Relaxed surfaces of Hf3N6Sc2Li2 (R-3m)

Miller indices refer to the conventional cell with roughly a = 3.2 Å, c = 47.5 Å. A slab's termination, or an adsorbate's site, needn't be the most stable one. Unless it was free, the lattice is the bulk crystal's, which may come from another functional.

A (0001) slab (3 Hf, 2 Li, 6 N and 2 Sc atoms), relaxed in r2SCAN:
13
Lattice="3.2035 0 0 -1.6018 2.7743 0 0 0 29.582" pbc="T T F"
Li 0 0 7.414
N 1.602 0.925 8.4
Hf 0 1.85 9.56
N 0 0 10.86
Sc 1.602 0.925 12.207
N 0 1.85 13.512
Hf 0 0 14.791
N 1.602 0.925 16.07
Sc 0 1.85 17.375
N 0 0 18.722
Hf 1.602 0.925 20.022
N 0 1.85 21.182
Li 0 0 22.168

A (0 1 -1 11) slab (15 Hf, 10 Li, 30 N and 10 Sc atoms), relaxed in r2SCAN:
65
Lattice="3.2035 0 0 1.6018 18.8511 0 0 0 25.8169" pbc="T T F"
Li 3.204 5.957 7.223
N 1.602 4.795 7.744
Hf 3.204 3.372 8.033
N 1.602 1.766 8.071
Sc 3.204 0.147 8.207
N 3.204 17.389 8.198
N 3.204 14.313 8.376
Hf 1.602 15.882 8.412
N 3.204 11.085 8.468
Sc 1.602 12.703 8.493
N 3.204 8.055 8.592
Hf 1.602 9.549 8.626
Li 1.602 6.749 8.785
Li 1.602 4.679 9.802
N 3.204 3.425 10.107
Hf 1.602 1.852 10.319
N 3.204 0.311 10.379
N 1.602 15.934 10.495
Sc 3.204 17.568 10.511
N 1.602 12.791 10.637
N 1.602 9.551 10.701
Hf 3.204 14.349 10.657
Hf 3.204 7.903 10.825
Sc 3.204 11.214 10.772
N 1.602 6.443 10.911
Li 3.204 5.201 11.287
Li 3.204 3.147 12.182
N 1.602 1.947 12.52
Hf 3.204 0.399 12.625
Sc 1.602 16.067 12.782
N 3.204 17.675 12.786
Hf 1.602 12.863 12.908
N 3.204 14.459 12.854
N 3.204 8.05 13.031
Sc 1.602 9.659 13.035
N 3.204 11.266 12.963
Hf 1.602 6.475 13.192
N 3.204 4.927 13.297
Li 1.602 3.727 13.635
Li 1.602 1.674 14.53
N 3.204 0.432 14.906
Sc 3.204 14.511 15.045
Hf 3.204 17.822 14.992
N 1.602 16.174 15.116
Hf 3.204 11.376 15.16
N 1.602 12.935 15.18
Sc 3.204 8.157 15.306
N 1.602 9.791 15.322
N 1.602 6.563 15.438
Hf 3.204 5.022 15.498
N 1.602 3.449 15.71
Li 3.204 2.195 16.015
Li 3.204 0.125 17.032
Hf 1.602 16.177 17.191
N 3.204 17.67 17.225
Sc 1.602 13.023 17.324
N 3.204 14.64 17.349
Hf 1.602 9.843 17.405
N 3.204 11.412 17.441
Sc 1.602 6.727 17.61
N 3.204 8.336 17.619
N 3.204 5.108 17.746
Hf 1.602 3.502 17.784
N 3.204 2.079 18.073
Li 1.602 0.917 18.594

A (0 1 -1 14) slab (15 Hf, 10 Li, 30 N and 10 Sc atoms), relaxed in r2SCAN:
65
Lattice="3.2035 0 0 0 20.4818 0 0 0 24.5551" pbc="T T F"
Li 1.602 6.328 7.191
N 0 7.615 7.409
Li 1.602 3.464 7.62
Hf 1.602 9.041 7.613
N 0 10.588 7.661
Sc 1.602 12.145 7.888
N 0 13.735 7.986
Hf 1.602 15.262 8.232
N 0 16.766 8.214
N 0 2.397 8.314
Sc 1.602 18.323 8.414
Hf 1.602 0.99 8.548
N 0 19.889 8.461
Li 0 4.268 9.425
N 1.602 5.63 9.431
Hf 0 7.064 9.51
N 1.602 8.741 9.667
Sc 0 10.369 9.953
N 1.602 11.943 10.029
Hf 0 13.485 10.258
N 1.602 15.065 10.316
Li 0 2.162 10.391
Sc 0 16.661 10.539
N 1.602 0.882 10.626
N 1.602 18.252 10.621
Hf 0 19.781 10.704
N 0 3.787 11.644
Hf 1.602 5.316 11.658
N 0 6.909 11.742
Li 1.602 2.539 11.889
Sc 1.602 8.521 11.961
N 0 10.125 12.113
Hf 1.602 11.713 12.278
N 0 13.302 12.442
Sc 1.602 14.905 12.594
Li 1.602 0.406 12.666
N 0 16.518 12.813
Hf 1.602 18.11 12.897
N 0 19.64 12.911
N 1.602 2.062 13.929
Hf 0 3.646 13.851
N 1.602 5.174 13.934
Sc 0 6.766 14.016
Li 0 0.783 14.164
N 1.602 8.362 14.239
Hf 0 9.942 14.297
N 1.602 11.484 14.526
Sc 0 13.057 14.602
N 1.602 14.685 14.888
Hf 0 16.363 15.045
N 1.602 17.797 15.124
Li 0 19.159 15.13
Hf 1.602 1.955 16.007
N 0 3.538 16.094
Sc 1.602 5.104 16.141
N 0 0.548 16.241
N 0 6.661 16.341
Hf 1.602 8.164 16.323
N 0 9.692 16.569
Sc 1.602 11.281 16.667
N 0 12.839 16.894
Hf 1.602 14.386 16.942
Li 1.602 19.963 16.935
N 0 15.812 17.146
Li 1.602 17.098 17.364

A (01-18) slab (15 Hf, 10 Li, 30 N and 10 Sc atoms), relaxed in r2SCAN with the first 23 atoms held:
65
Lattice="3.2035 0 0 0 17.5105 0 0 0 27.3077" pbc="T T F"
Li 0 6.214 11.397
N 0 15.537 11.662
Hf 1.602 13.994 11.963
N 0 12.451 12.264
Li 0 4.264 12.529
Sc 1.602 10.865 12.545
N 0 9.253 12.814
N 1.602 3.088 13.001
Hf 1.602 7.708 13.114
Hf 0 1.598 13.327
N 0 6.218 13.44
N 1.602 0.052 13.627
Li 1.602 5.041 13.912
Sc 0 15.951 13.896
N 1.602 14.365 14.177
Hf 0 12.822 14.478
N 1.602 11.279 14.779
Li 1.602 3.092 15.044
Sc 0 9.693 15.06
N 1.602 8.081 15.329
N 0 1.916 15.516
Hf 0 6.536 15.629
Hf 1.602 0.425 15.841
Li 0 6.51 7.325
Sc 1.602 13.099 7.653
N 0 11.591 7.841
N 1.602 5.361 7.964
Hf 1.602 10.085 8.222
Hf 0 3.996 8.394
N 0 8.595 8.389
N 1.602 2.397 8.638
Li 1.602 7.371 8.79
Sc 0 0.804 8.953
N 1.602 16.746 9.186
Hf 0 15.261 9.435
N 1.602 13.638 9.764
Li 1.602 5.472 10.024
Sc 0 12.077 10.065
N 1.602 10.415 10.283
N 0 4.281 10.457
Hf 0 8.836 10.603
Hf 1.602 2.745 10.835
N 1.602 7.367 10.916
N 0 1.225 11.094
Sc 1.602 17.125 11.424
N 1.602 4.997 15.972
N 0 16.384 16.177
Li 0 3.796 16.393
Sc 1.602 14.759 16.376
N 0 13.204 16.702
Hf 1.602 11.671 16.966
N 0 10.105 17.331
Li 0 1.908 17.625
N 0 6.805 17.777
Sc 1.602 8.425 17.768
Hf 1.602 5.221 18.05
N 1.602 0.682 18.063
Hf 0 16.707 18.253
N 0 3.867 18.457
N 1.602 15.234 18.63
Sc 0 13.626 18.84
Li 1.602 2.693 19.107
N 1.602 12.143 19.136
Hf 0 10.464 19.433
N 1.602 9.243 19.645
